Relaxed point defects in ZrAuGa (P63mc)

Each is one defect in a periodic cell, named by the atoms that it adds and removes. Nearby atoms may have rearranged, and its site needn't be the most stable one. Unless it was free, the lattice is the bulk crystal's, which may come from another functional.

One Ga vacancy (Au16Ga15Zr16), relaxed in r2SCAN:
47
Lattice="0 -7.5873 -6.7074 -8.7611 0 6.7074 -17.5222 15.1746 13.4148" pbc="T T T"
Ga -2.201 -6.328 -4.843
Zr -2.161 -3.816 -3.344
Au -4.367 -2.529 -2.077
Ga -4.37 -5.056 -1.473
Zr -6.57 -3.792 -0.004
Zr -4.397 0.003 0.009
Au -8.761 -5.075 1.281
Au -6.606 -1.259 1.273
Ga -8.761 -2.546 1.874
Ga -10.961 1.259 1.885
Ga -6.561 1.259 1.885
Zr -8.761 -0.044 3.353
Au -10.945 1.267 4.619
Au -6.577 1.267 4.619
Au -13.155 5.058 4.63
Au -8.761 5.056 4.631
Ga -15.342 -1.258 5.232
Ga -10.954 -1.272 5.239
Ga -13.152 2.531 5.234
Ga -8.761 2.523 5.231
Zr -15.452 3.723 6.665
Zr -10.952 3.795 6.703
Zr -13.125 7.59 6.716
Au -17.522 2.53 8.023
Au -13.153 2.544 7.98
Au -15.312 6.303 7.985
Au -10.916 6.328 7.98
Ga -17.522 5.078 8.589
Ga -13.114 5.063 8.572
Ga -15.321 8.846 8.571
Zr -19.731 3.81 10.051
Zr -15.314 3.81 10.051
Zr -21.883 7.593 10.071
Zr -17.522 7.62 10.07
Zr -13.161 7.593 10.071
Zr -15.361 11.358 10.071
Au -19.664 8.88 11.373
Au -15.381 8.88 11.373
Au -17.522 12.583 11.383
Ga -24.09 6.315 11.946
Ga -19.702 6.329 11.94
Zr -17.522 7.733 13.37
Zr -19.593 11.311 13.372
Zr -17.522 15.15 13.414
Au -21.891 10.132 14.687
Au -19.732 13.891 14.692
Ga -21.93 12.65 15.28
